Relaxed point defects in AuAgSc2O4 (Pbcm)

Each is one defect in a periodic cell, named by the atoms that it adds and removes. Nearby atoms may have rearranged, and its site needn't be the most stable one. Unless it was free, the lattice is the bulk crystal's, which may come from another functional.

Au in place of one Sc atom (Ag16Au17O64Sc31, charge -2), loosely relaxed in r2SCAN+rVV10:
128
Lattice="-12.7942 0 0 -6.3971 -11.0912 0 -6.3971 0 12.3015" pbc="T T T"
Sc -16.736 -9.713 0.005
Au -13.549 -9.71 0.029
Sc -7.216 -9.706 0.001
Sc -15.206 -6.952 0.019
Sc -12.004 -6.959 0.016
Sc -8.83 -6.934 0.008
Sc -5.572 -6.938 0.006
Sc -13.62 -4.168 0.012
Sc -10.381 -4.165 0.005
O -18.43 -10.634 1.031
O -8.769 -10.644 0.979
O -16.815 -7.864 1.024
O -10.408 -7.864 1.023
O -8.78 -5.094 1.012
O -15.206 -5.045 0.998
O -13.598 -2.301 1.033
O -10.433 -2.337 0.985
O -7.197 -2.316 1.05
O -4.011 -2.328 0.978
O -15.436 -10.794 1.122
O -7.193 -7.85 1.052
O -5.614 -5.081 1.052
O -11.992 -5.039 1.051
O -11.758 -10.769 1.165
O -13.601 -7.463 1.206
Au -18.389 -10.631 3.048
Ag -8.789 -10.642 3.045
Ag -15.212 -10.664 3.129
Au -11.914 -10.658 3.144
Ag -16.799 -7.86 3.088
Ag -10.442 -7.863 3.09
Au -7.209 -7.842 3.068
Ag -15.18 -5.075 3.074
Au -11.972 -5.059 3.077
Ag -8.772 -5.09 3.082
Au -5.592 -5.081 3.076
Au -13.606 -2.313 3.058
Ag -10.408 -2.319 3.058
Au -7.207 -2.311 3.072
Ag -4.036 -2.323 3.054
Au -13.602 -7.722 3.168
O -18.377 -10.63 5.078
O -8.812 -10.636 5.122
O -7.195 -7.825 5.095
O -11.998 -5.089 5.119
O -5.6 -5.077 5.111
O -13.588 -2.32 5.091
O -10.396 -2.323 5.144
O -7.189 -2.309 5.109
O -4.015 -2.324 5.143
O -15.156 -10.621 5.191
O -12.028 -10.61 5.169
O -16.789 -7.855 5.162
O -13.584 -7.873 5.19
O -10.412 -7.858 5.169
O -15.179 -5.098 5.165
O -8.785 -5.092 5.162
Sc -20.012 -9.706 6.072
Sc -16.772 -9.702 6.146
Sc -18.369 -6.932 6.147
Sc -13.61 -4.159 6.15
Sc -7.213 -4.158 6.15
Sc -15.214 -1.387 6.122
Sc -11.975 -1.387 6.12
Sc -8.814 -1.389 6.146
Sc -5.58 -1.39 6.148
Sc -13.613 -9.704 6.229
Sc -10.375 -9.705 6.156
Sc -15.214 -6.935 6.177
Sc -11.971 -6.935 6.179
Sc -8.818 -6.935 6.159
Sc -16.766 -4.16 6.15
Sc -10.377 -4.16 6.15
O -21.555 -8.791 7.121
O -18.426 -8.8 7.126
O -15.18 -3.221 7.139
O -8.786 -3.231 7.142
O -10.413 -0.462 7.127
O -3.998 -0.466 7.132
O -13.586 -0.446 7.111
O -15.207 -8.774 7.181
O -11.98 -8.782 7.226
O -19.982 -6.011 7.186
O -16.808 -5.996 7.156
O -13.587 -5.999 7.206
O -10.397 -5.997 7.16
O -18.394 -3.242 7.19
O -11.998 -3.231 7.182
O -7.193 -0.495 7.208
Au -18.296 -8.74 9.146
Au -13.608 -0.599 9.133
Ag -21.586 -8.762 9.192
Au -20.004 -6.007 9.223
Ag -16.826 -5.992 9.246
Au -13.605 -6.009 9.239
Ag -10.405 -6.007 9.244
Au -11.973 -3.266 9.223
Au -18.388 -3.241 9.225
Ag -15.181 -3.247 9.23
Ag -8.771 -3.231 9.222
Ag -16.802 -0.462 9.207
Ag -10.446 -0.456 9.206
Au -7.207 -0.481 9.236
Ag -15.181 -8.769 9.257
Au -11.984 -8.785 9.256
O -18.118 -8.617 11.116
O -13.612 -0.85 11.096
O -21.774 -8.656 11.214
O -19.99 -6.004 11.245
O -11.992 -3.28 11.249
O -18.411 -3.24 11.249
O -15.159 -8.765 11.322
O -12.021 -8.78 11.274
O -16.796 -5.989 11.323
O -13.592 -6.02 11.263
O -10.425 -5.992 11.315
O -15.205 -3.276 11.306
O -8.782 -3.227 11.29
O -16.818 -0.46 11.269
O -10.412 -0.454 11.273
O -7.198 -0.471 11.252
Sc -16.8 -9.703 12.295
Sc -13.619 -4.156 12.29
Sc -10.38 -4.157 12.296
Sc -18.366 -1.382 12.296
Sc -15.214 -1.368 12.287
Sc -12.008 -1.359 12.276
Sc -8.838 -1.384 12.294

Au in place of one Sc atom (Ag16Au17O64Sc31, charge -1, atomic moments summing to 1 μB), relaxed in r2SCAN+rVV10:
128
Lattice="-12.7942 0 0 -6.3971 -11.0912 0 -6.3971 0 12.3015" pbc="T T T"
Sc -16.744 -9.708 0.003
Au -13.581 -9.708 0.006
Sc -7.213 -9.707 -0.001
Sc -8.834 -6.936 0.016
Sc -5.568 -6.937 0.013
Sc -13.617 -4.152 0.007
Sc -10.38 -4.165 0.003
Sc -15.196 -6.923 0.061
Sc -12.007 -6.927 0.066
O -15.243 -10.71 1.034
O -18.396 -10.629 1.028
O -8.787 -10.639 0.983
O -16.804 -7.875 1.021
O -10.413 -7.877 1.024
O -7.193 -7.86 1.049
O -8.784 -5.099 1.011
O -15.204 -5.027 1.004
O -13.593 -2.287 1.028
O -10.41 -2.315 0.975
O -7.193 -2.32 1.04
O -4.022 -2.311 0.97
O -11.933 -10.696 1.079
O -5.61 -5.087 1.054
O -11.988 -5.017 1.059
O -13.6 -7.414 1.243
Ag -8.794 -10.633 3.049
Ag -10.4 -2.316 3.049
Ag -4.048 -2.318 3.046
Au -18.373 -10.625 3.05
Ag -15.149 -10.645 3.093
Au -11.995 -10.636 3.095
Ag -16.804 -7.865 3.096
Ag -10.445 -7.867 3.098
Au -7.209 -7.847 3.073
Ag -15.185 -5.064 3.083
Ag -8.772 -5.094 3.084
Au -5.589 -5.088 3.08
Au -11.969 -5.05 3.088
Au -13.606 -2.309 3.052
Au -7.208 -2.321 3.065
Au -13.609 -7.711 3.198
O -18.378 -10.615 5.076
O -12.018 -10.611 5.127
O -8.805 -10.624 5.118
O -7.191 -7.827 5.101
O -11.997 -5.093 5.125
O -5.601 -5.084 5.114
O -13.587 -2.325 5.081
O -10.393 -2.325 5.131
O -7.191 -2.311 5.102
O -4.017 -2.327 5.129
O -15.167 -10.623 5.169
O -16.794 -7.854 5.176
O -13.586 -7.869 5.208
O -10.413 -7.853 5.177
O -15.183 -5.105 5.17
O -8.785 -5.095 5.162
Sc -20.011 -9.699 6.092
Sc -10.374 -4.16 6.15
Sc -15.218 -1.386 6.104
Sc -11.971 -1.387 6.102
Sc -8.818 -1.387 6.138
Sc -5.576 -1.387 6.134
Sc -16.771 -9.707 6.152
Sc -13.613 -9.712 6.209
Sc -10.374 -9.706 6.152
Sc -18.373 -6.931 6.163
Sc -15.215 -6.934 6.196
Sc -11.972 -6.933 6.198
Sc -8.816 -6.932 6.167
Sc -16.768 -4.16 6.151
Sc -13.612 -4.161 6.15
Sc -7.214 -4.161 6.15
O -21.564 -8.789 7.136
O -15.183 -3.215 7.129
O -8.784 -3.226 7.139
O -13.586 -0.452 7.091
O -10.415 -0.467 7.128
O -4.001 -0.467 7.127
O -18.416 -8.798 7.173
O -15.203 -8.786 7.183
O -11.981 -8.795 7.225
O -19.984 -6.009 7.202
O -16.812 -5.994 7.17
O -13.587 -5.995 7.221
O -10.394 -5.994 7.17
O -11.998 -3.227 7.174
O -5.601 -3.235 7.185
O -7.189 -0.494 7.199
Au -13.614 -0.61 9.102
Ag -21.526 -8.782 9.217
Au -18.388 -8.775 9.205
Au -20.003 -6 9.237
Au -13.605 -6.01 9.249
Ag -15.184 -3.259 9.216
Au -11.969 -3.269 9.211
Au -18.385 -3.231 9.218
Ag -8.77 -3.227 9.218
Ag -16.805 -0.455 9.206
Ag -10.445 -0.454 9.206
Au -7.208 -0.469 9.228
Ag -15.192 -8.775 9.252
Au -11.969 -8.786 9.251
Ag -16.842 -6.002 9.253
Ag -10.398 -6.003 9.251
O -13.604 -0.904 11.056
O -18.317 -8.71 11.217
O -11.988 -3.303 11.24
O -18.404 -3.236 11.244
O -15.182 -8.773 11.318
O -11.995 -8.787 11.273
O -21.621 -8.718 11.281
O -19.988 -6.002 11.262
O -16.812 -6.009 11.33
O -13.592 -6.035 11.274
O -10.406 -6.009 11.324
O -15.204 -3.295 11.295
O -8.784 -3.222 11.291
O -7.194 -0.461 11.251
O -16.804 -0.447 11.281
O -10.414 -0.444 11.281
Sc -15.197 -1.401 12.241
Sc -12.012 -1.396 12.231
Sc -16.785 -9.704 12.3
Sc -13.618 -4.168 12.294
Sc -10.379 -4.157 12.296
Sc -18.365 -1.387 12.286
Sc -8.833 -1.386 12.287
